Relaxed structures: Fm-3m GeTe(111) on I-42d AgGaTe2(101)

8 cells of GeTe(111) on 3 of AgGaTe2(101), with [1-21] along [11-1]; the film is strained by +4.2% and +1.2% in the plane and −2.2% along its normal. The learned potential PET-MAD placed the film on the substrate, for up to three pairs of terminations. DFT then relaxed up to 6 Å on each side of the interface, with the rest of the substrate held and the rest of the film rigid, and the same atoms of each slab alone.

The interface (24 Ag, 24 Ga, 56 Ge and 104 Te atoms), relaxed in r2SCAN+rVV10:
208
Lattice="-3.1598 6.8112 0 -15.799 -6.8112 0 0 0 60.48" pbc="T T F"
Te -14.139 -5.548 7.344
Te -10.979 1.263 7.344
Te -4.66 1.263 7.344
Te -14.206 -1.323 8.285
Te -7.886 -1.323 8.285
Te -4.727 5.488 8.285
Ga -13.032 -3.6 8.554
Ga -9.872 3.211 8.554
Ga -3.552 3.211 8.554
Ga -15.827 -6.21 9.212
Ga -12.667 0.601 9.212
Ga -6.348 0.601 9.212
Te -10.935 -4.075 9.976
Te -7.775 2.736 9.976
Te -1.456 2.736 9.976
Ag -15.658 -1.855 10.592
Ag -9.338 -1.854 10.592
Ag -6.178 4.957 10.592
Te -17.527 0.058 11.352
Te -11.207 0.058 11.352
Te -4.888 0.058 11.352
Ag -12.67 -4.686 12.056
Ag -9.51 2.125 12.056
Ag -3.191 2.126 12.056
Te -14.219 -2.536 12.87
Te -7.9 -2.535 12.87
Te -4.74 4.276 12.87
Ga -12.639 -0.518 13.471
Ga -6.32 -0.518 13.471
Ga -3.16 6.293 13.471
Te -14.107 1.551 14.171
Te -7.788 1.551 14.171
Te -1.468 1.551 14.171
Ga -15.799 -3.191 14.87
Ga -9.479 -3.191 14.87
Ga -6.32 3.62 14.87
Te -17.379 -1.173 15.471
Te -11.059 -1.174 15.471
Te -4.74 -1.173 15.471
Ag -15.799 0.948 16.27
Ag -9.479 0.948 16.27
Ag -3.16 0.948 16.27
Te -14.331 -3.794 16.97
Te -11.171 3.017 16.97
Te -4.852 3.017 16.97
Ag -12.639 -1.725 17.67
Ag -6.32 -1.725 17.67
Ag -3.16 5.086 17.67
Te -14.219 0.396 18.469
Te -7.899 0.396 18.469
Te -1.58 0.396 18.469
Ga -15.799 -4.398 19.069
Ga -12.639 2.414 19.069
Ga -6.32 2.414 19.069
Te -17.267 -2.328 19.769
Te -10.947 -2.328 19.769
Te -7.788 4.483 19.769
Ga -15.799 -0.259 20.469
Ga -9.479 -0.259 20.469
Ga -3.16 -0.259 20.469
Te -14.219 -5.053 21.07
Te -11.059 1.758 21.07
Te -4.74 1.758 21.07
Ag -12.639 -2.932 21.869
Ag -9.479 3.88 21.869
Ag -3.16 3.879 21.869
Te -14.331 -0.863 22.568
Te -8.011 -0.863 22.568
Te -4.852 5.949 22.568
Ag -15.799 -5.604 23.268
Ag -12.639 1.207 23.268
Ag -6.32 1.207 23.268
Te -11.032 -3.419 24.035
Te -1.568 3.327 23.977
Te -7.8 3.416 23.966
Ga -15.818 -1.497 24.691
Ga -9.449 -1.406 24.683
Ga -6.295 5.436 24.729
Te -10.772 0.764 25.325
Te -17.344 0.528 25.4
Te -4.683 0.61 25.575
Ga -12.743 -4.149 25.887
Ga -3.111 2.718 25.993
Ga -9.295 2.89 26.01
Te -7.706 -1.855 26.61
Ag -12.854 -0.091 26.738
Te -4.802 4.614 26.717
Te -14.359 -2.296 26.787
Ag -0.249 0.069 27.426
Te -14.332 1.93 27.813
Te -7.865 2.287 28.123
Te -1.706 2.317 28.106
Ag -5.899 -0.035 28.175
Ag -9.115 -3.272 28.464
Ag -15.374 -2.922 29.501
Ge -6.665 4.62 29.537
Ag -3.85 1.655 29.608
Ge -10.062 2.903 29.599
Ge -18.704 -0.292 29.965
Ge -14.872 1.428 30.424
Te -5.973 -1.543 30.66
Te -14.396 -4.981 31.233
Te -13.753 -0.978 31.241
Te -2.157 -0.058 31.344
Te -9.759 0.888 31.348
Te -5.774 2.649 31.269
Te -10.086 -3.285 31.366
Te -17.699 -2.389 31.372
Ge -12.133 1.288 32.821
Ge -8.241 2.653 32.927
Ge -4.345 4.539 32.901
Ge -16.034 -0.74 32.952
Ge -12.408 -3.014 33.088
Ge -16.532 -4.917 33.156
Ge -8.702 -1.484 33.166
Ge -4.537 0.27 33.191
Te -7.207 0.646 34.626
Te -15.136 -2.78 34.692
Te -11.066 -1.1 34.68
Te -3.263 2.277 34.693
Te -10.756 3.203 34.675
Te -6.832 4.922 34.725
Te -18.697 -0.174 34.763
Te -14.741 1.543 34.759
Ge -13.995 -5.046 36.372
Ge -10.045 -3.343 36.372
Ge -17.55 -2.492 36.372
Ge -6.095 -1.64 36.372
Ge -13.6 -0.789 36.372
Ge -2.146 0.063 36.372
Ge -9.65 0.914 36.372
Ge -5.7 2.617 36.372
Te -16.496 -4.762 38.051
Te -12.546 -3.059 38.051
Te -8.597 -1.356 38.051
Te -16.101 -0.505 38.051
Te -4.647 0.346 38.051
Te -12.152 1.198 38.051
Te -8.202 2.901 38.051
Te -4.252 4.603 38.051
Ge -15.048 -2.776 39.73
Ge -11.098 -1.073 39.73
Ge -18.603 -0.221 39.73
Ge -7.149 0.63 39.73
Ge -14.653 1.482 39.73
Ge -3.199 2.333 39.73
Ge -10.703 3.184 39.73
Ge -6.753 4.887 39.73
Te -13.995 -5.046 41.409
Te -10.045 -3.343 41.409
Te -17.55 -2.492 41.409
Te -6.095 -1.64 41.409
Te -13.6 -0.789 41.409
Te -2.146 0.063 41.409
Te -9.65 0.914 41.409
Te -5.7 2.617 41.409
Ge -16.496 -4.762 43.088
Ge -12.546 -3.059 43.088
Ge -8.597 -1.356 43.088
Ge -16.101 -0.505 43.088
Ge -4.647 0.346 43.088
Ge -12.152 1.198 43.088
Ge -8.202 2.901 43.088
Ge -4.252 4.603 43.088
Te -15.048 -2.776 44.767
Te -11.098 -1.073 44.767
Te -18.603 -0.221 44.767
Te -7.149 0.63 44.767
Te -14.653 1.482 44.767
Te -3.199 2.333 44.767
Te -10.703 3.184 44.767
Te -6.753 4.887 44.767
Ge -13.995 -5.046 46.446
Ge -10.045 -3.343 46.446
Ge -17.55 -2.492 46.446
Ge -6.095 -1.64 46.446
Ge -13.6 -0.789 46.446
Ge -2.146 0.063 46.446
Ge -9.65 0.914 46.446
Ge -5.7 2.617 46.446
Te -16.406 -4.815 48.098
Te -12.456 -3.112 48.098
Te -8.506 -1.409 48.098
Te -4.557 0.294 48.098
Te -16.094 -0.458 48.192
Te -12.145 1.244 48.192
Te -8.195 2.947 48.192
Te -4.245 4.65 48.192
Ge -18.631 -0.125 49.629
Ge -14.681 1.578 49.629
Ge -10.731 3.281 49.629
Ge -6.781 4.983 49.629
Ge -15.017 -2.696 50.153
Ge -11.068 -0.993 50.153
Ge -7.118 0.71 50.153
Ge -3.168 2.413 50.153
Te -13.953 -4.965 51.681
Te -10.004 -3.262 51.681
Te -17.405 -2.531 51.66
Te -6.054 -1.559 51.681
Te -13.455 -0.828 51.66
Te -2.104 0.144 51.681
Te -9.505 0.875 51.66
Te -5.555 2.577 51.66
Ge -16.429 -4.698 53.033
Ge -12.48 -2.995 53.033
Ge -8.53 -1.292 53.033
Ge -4.58 0.41 53.033

The strained slab of Fm-3m GeTe(111) alone (56 Ge and 56 Te atoms), relaxed in r2SCAN+rVV10:
112
Lattice="-3.1598 6.8112 0 -15.799 -6.8112 0 0 0 38.4" pbc="T T F"
Ge -18.66 -0.246 7.761
Ge -14.71 1.455 7.76
Ge -10.761 3.157 7.761
Ge -6.811 4.861 7.762
Te -14.034 -5.057 9.079
Te -10.086 -3.356 9.079
Te -17.695 -2.408 9.058
Te -6.137 -1.653 9.079
Te -13.744 -0.708 9.055
Te -2.186 0.051 9.079
Te -9.796 0.994 9.057
Te -5.847 2.698 9.058
Ge -16.135 -0.539 10.569
Ge -12.188 1.162 10.569
Ge -8.239 2.864 10.569
Ge -4.288 4.568 10.569
Ge -16.46 -4.827 11.034
Ge -12.511 -3.124 11.035
Ge -8.562 -1.422 11.035
Ge -4.612 0.281 11.034
Te -15.06 -2.768 12.456
Te -11.11 -1.065 12.456
Te -18.678 -0.165 12.518
Te -7.16 0.638 12.456
Te -14.729 1.538 12.519
Te -3.211 2.34 12.456
Te -10.779 3.24 12.519
Te -6.829 4.943 12.518
Ge -13.985 -5.024 14.165
Ge -10.035 -3.322 14.165
Ge -17.54 -2.47 14.165
Ge -6.085 -1.619 14.165
Ge -13.59 -0.767 14.165
Ge -2.135 0.084 14.165
Ge -9.64 0.935 14.165
Ge -5.69 2.638 14.165
Te -16.486 -4.741 15.844
Te -12.537 -3.038 15.844
Te -8.587 -1.335 15.844
Te -16.091 -0.484 15.844
Te -4.637 0.368 15.844
Te -12.142 1.219 15.844
Te -8.192 2.922 15.844
Te -4.242 4.625 15.844
Ge -15.038 -2.754 17.523
Ge -11.088 -1.051 17.523
Ge -18.593 -0.2 17.523
Ge -7.138 0.652 17.523
Ge -14.643 1.503 17.523
Ge -3.189 2.354 17.523
Ge -10.693 3.206 17.523
Ge -6.744 4.909 17.523
Te -13.985 -5.024 19.202
Te -10.035 -3.322 19.202
Te -17.54 -2.47 19.202
Te -6.085 -1.619 19.202
Te -13.59 -0.767 19.202
Te -2.135 0.084 19.202
Te -9.64 0.935 19.202
Te -5.69 2.638 19.202
Ge -16.486 -4.741 20.881
Ge -12.537 -3.038 20.881
Ge -8.587 -1.335 20.881
Ge -16.091 -0.484 20.881
Ge -4.637 0.368 20.881
Ge -12.142 1.219 20.881
Ge -8.192 2.922 20.881
Ge -4.242 4.625 20.881
Te -15.038 -2.754 22.56
Te -11.088 -1.051 22.56
Te -18.593 -0.2 22.56
Te -7.138 0.652 22.56
Te -14.643 1.503 22.56
Te -3.189 2.354 22.56
Te -10.693 3.206 22.56
Te -6.744 4.909 22.56
Ge -13.985 -5.024 24.239
Ge -10.035 -3.322 24.239
Ge -17.54 -2.47 24.239
Ge -6.085 -1.619 24.239
Ge -13.59 -0.767 24.239
Ge -2.135 0.084 24.239
Ge -9.64 0.935 24.239
Ge -5.69 2.638 24.239
Te -16.396 -4.793 25.891
Te -12.446 -3.091 25.891
Te -8.496 -1.388 25.891
Te -4.547 0.315 25.891
Te -16.084 -0.437 25.985
Te -12.135 1.266 25.985
Te -8.185 2.969 25.985
Te -4.235 4.672 25.985
Ge -18.62 -0.104 27.422
Ge -14.671 1.599 27.422
Ge -10.721 3.302 27.422
Ge -6.771 5.005 27.422
Ge -15.007 -2.674 27.946
Ge -11.058 -0.971 27.946
Ge -7.108 0.731 27.946
Ge -3.158 2.434 27.946
Te -13.943 -4.943 29.474
Te -9.994 -3.24 29.474
Te -17.395 -2.509 29.453
Te -6.044 -1.538 29.474
Te -13.445 -0.807 29.453
Te -2.094 0.165 29.474
Te -9.495 0.896 29.453
Te -5.545 2.599 29.453
Ge -16.419 -4.677 30.826
Ge -12.47 -2.974 30.826
Ge -8.52 -1.271 30.826
Ge -4.57 0.432 30.826

The interface (24 Ag, 24 Ga, 56 Ge and 104 Te atoms), relaxed in r2SCAN+rVV10:
208
Lattice="-3.1598 6.8112 0 -15.799 -6.8112 0 0 0 60.48" pbc="T T F"
Te -11.688 -2.787 7.202
Te -8.528 4.024 7.202
Te -2.209 4.024 7.202
Ag -15.964 -4.25 7.926
Ag -12.804 2.561 7.926
Ag -6.484 2.561 7.926
Ag -16.153 -1.406 8.632
Ag -9.834 -1.406 8.632
Ag -3.514 -1.406 8.632
Te -14.064 -5.615 9.114
Te -10.905 1.196 9.114
Te -4.585 1.196 9.114
Ga -12.554 -3.451 9.563
Ga -9.394 3.36 9.563
Ga -3.075 3.361 9.563
Te -14.069 -1.418 10.378
Te -7.75 -1.418 10.378
Te -4.59 5.393 10.378
Ga -15.785 -6.113 11.056
Ga -12.625 0.698 11.056
Ga -6.306 0.698 11.056
Te -11.052 -4.105 11.644
Te -7.892 2.707 11.644
Te -1.572 2.707 11.644
Ag -15.799 -1.984 12.461
Ag -9.479 -1.984 12.461
Ag -6.32 4.827 12.461
Te -17.491 0.085 13.161
Te -11.171 0.085 13.161
Te -4.852 0.085 13.161
Ag -12.639 -4.657 13.86
Ag -9.479 2.155 13.86
Ag -3.16 2.155 13.86
Te -14.219 -2.536 14.659
Te -7.9 -2.535 14.659
Te -4.74 4.276 14.659
Ga -12.639 -0.518 15.26
Ga -6.32 -0.518 15.26
Ga -3.16 6.293 15.26
Te -14.107 1.551 15.96
Te -7.788 1.551 15.96
Te -1.468 1.551 15.96
Ga -15.799 -3.191 16.66
Ga -9.479 -3.191 16.66
Ga -6.32 3.62 16.66
Te -17.379 -1.173 17.26
Te -11.059 -1.174 17.26
Te -4.74 -1.173 17.26
Ag -15.799 0.948 18.059
Ag -9.479 0.948 18.059
Ag -3.16 0.948 18.059
Te -14.331 -3.794 18.759
Te -11.171 3.017 18.759
Te -4.852 3.017 18.759
Ag -12.639 -1.725 19.459
Ag -6.32 -1.725 19.459
Ag -3.16 5.086 19.459
Te -14.219 0.396 20.258
Te -7.899 0.396 20.258
Te -1.58 0.396 20.258
Ga -15.799 -4.398 20.858
Ga -12.639 2.414 20.858
Ga -6.32 2.414 20.858
Te -17.267 -2.328 21.558
Te -10.947 -2.328 21.558
Te -7.788 4.483 21.558
Ga -15.799 -0.259 22.258
Ga -9.479 -0.259 22.258
Ga -3.16 -0.259 22.258
Te -14.219 -5.053 22.859
Te -11.059 1.758 22.859
Te -4.74 1.758 22.859
Ag -9.488 3.873 23.645
Ag -12.591 -2.967 23.706
Ag -3.128 3.891 23.783
Te -14.367 -0.918 24.335
Te -7.945 -0.816 24.319
Te -4.926 6.015 24.369
Ag -6.299 1.293 25.069
Ag -15.724 -5.642 25.16
Ag -12.351 0.844 25.173
Te -10.797 -3.714 25.669
Te -7.859 3.459 25.834
Te -1.622 3.26 26.076
Ga -15.904 -1.421 26.402
Ga -3.399 -1.113 26.446
Ga -9.176 -1.731 26.454
Ga -12.848 -4.106 27.121
Te -10.656 0.29 27.289
Te -17.332 0.548 27.441
Te -4.982 0.789 27.42
Ga -3.728 3.105 27.733
Ga -9.231 2.483 27.831
Te -13.873 -1.93 28.08
Te -4.72 5.459 28.191
Te -7.918 -2.62 28.511
Ge -12.062 0.055 29.907
Ge -16.02 -2.005 30.042
Ge -8.124 1.737 30.096
Ge -3.914 3.061 30.317
Te -11.155 -2.183 31.153
Te -7.166 -0.445 31.292
Te -6.492 3.531 31.275
Te -15.081 -4.116 31.43
Te -14.785 0.101 31.37
Te -10.51 1.917 31.407
Te -3.145 0.905 31.606
Te -2.817 5.188 31.579
Ge -13.504 -2.1 32.773
Ge -9.592 -0.401 32.83
Ge -5.612 1.253 33.005
Ge -1.598 2.894 33.045
Ge -16.822 0.319 33.298
Ge -13.071 2.093 33.383
Ge -9.111 3.788 33.435
Ge -4.965 5.476 33.403
Te -12.414 -4.383 34.766
Te -8.483 -2.68 34.76
Te -12.113 -0.055 34.813
Te -16.043 -1.807 34.907
Te -4.633 -0.978 34.866
Te -0.629 0.704 34.888
Te -8.155 1.638 34.863
Te -4.218 3.289 34.962
Ge -14.917 -4.093 36.525
Ge -10.967 -2.39 36.525
Ge -7.018 -0.687 36.525
Ge -14.522 0.164 36.525
Ge -3.068 1.016 36.525
Ge -10.572 1.867 36.525
Ge -6.622 3.57 36.525
Ge -2.673 5.273 36.525
Te -13.469 -2.106 38.204
Te -9.519 -0.403 38.204
Te -17.023 0.448 38.204
Te -5.569 1.299 38.204
Te -13.074 2.151 38.204
Te -1.62 3.002 38.204
Te -9.124 3.854 38.204
Te -5.174 5.556 38.204
Ge -12.415 -4.377 39.883
Ge -8.466 -2.674 39.883
Ge -15.97 -1.822 39.883
Ge -4.516 -0.971 39.883
Ge -12.021 -0.12 39.883
Ge -0.566 0.732 39.883
Ge -8.071 1.583 39.883
Ge -4.121 3.286 39.883
Te -14.917 -4.093 41.562
Te -10.967 -2.39 41.562
Te -7.018 -0.687 41.562
Te -14.522 0.164 41.562
Te -3.068 1.016 41.562
Te -10.572 1.867 41.562
Te -6.622 3.57 41.562
Te -2.673 5.273 41.562
Ge -13.469 -2.106 43.241
Ge -9.519 -0.403 43.241
Ge -17.023 0.448 43.241
Ge -5.569 1.299 43.241
Ge -13.074 2.151 43.241
Ge -1.62 3.002 43.241
Ge -9.124 3.854 43.241
Ge -5.174 5.556 43.241
Te -12.415 -4.377 44.92
Te -8.466 -2.674 44.92
Te -15.97 -1.822 44.92
Te -4.516 -0.971 44.92
Te -12.021 -0.12 44.92
Te -0.566 0.732 44.92
Te -8.071 1.583 44.92
Te -4.121 3.286 44.92
Ge -14.917 -4.093 46.598
Ge -10.967 -2.39 46.598
Ge -7.018 -0.687 46.598
Ge -14.522 0.164 46.598
Ge -3.068 1.016 46.598
Ge -10.572 1.867 46.598
Ge -6.622 3.57 46.598
Ge -2.673 5.273 46.598
Te -13.462 -2.059 48.345
Te -9.512 -0.357 48.345
Te -16.933 0.395 48.25
Te -5.562 1.346 48.345
Te -12.983 2.098 48.25
Te -1.613 3.049 48.345
Te -9.034 3.801 48.25
Te -5.084 5.504 48.25
Ge -15.998 -1.726 49.782
Ge -12.048 -0.023 49.782
Ge -8.098 1.679 49.782
Ge -4.149 3.382 49.782
Ge -12.385 -4.297 50.306
Ge -8.435 -2.594 50.306
Ge -4.485 -0.891 50.306
Ge -0.536 0.811 50.306
Te -14.772 -4.132 51.813
Te -10.822 -2.429 51.813
Te -6.873 -0.726 51.813
Te -14.48 0.246 51.834
Te -2.923 0.976 51.813
Te -10.531 1.948 51.834
Te -6.581 3.651 51.834
Te -2.631 5.354 51.834
Ge -16.957 0.512 53.186
Ge -13.007 2.215 53.186
Ge -9.057 3.918 53.186
Ge -5.107 5.62 53.186
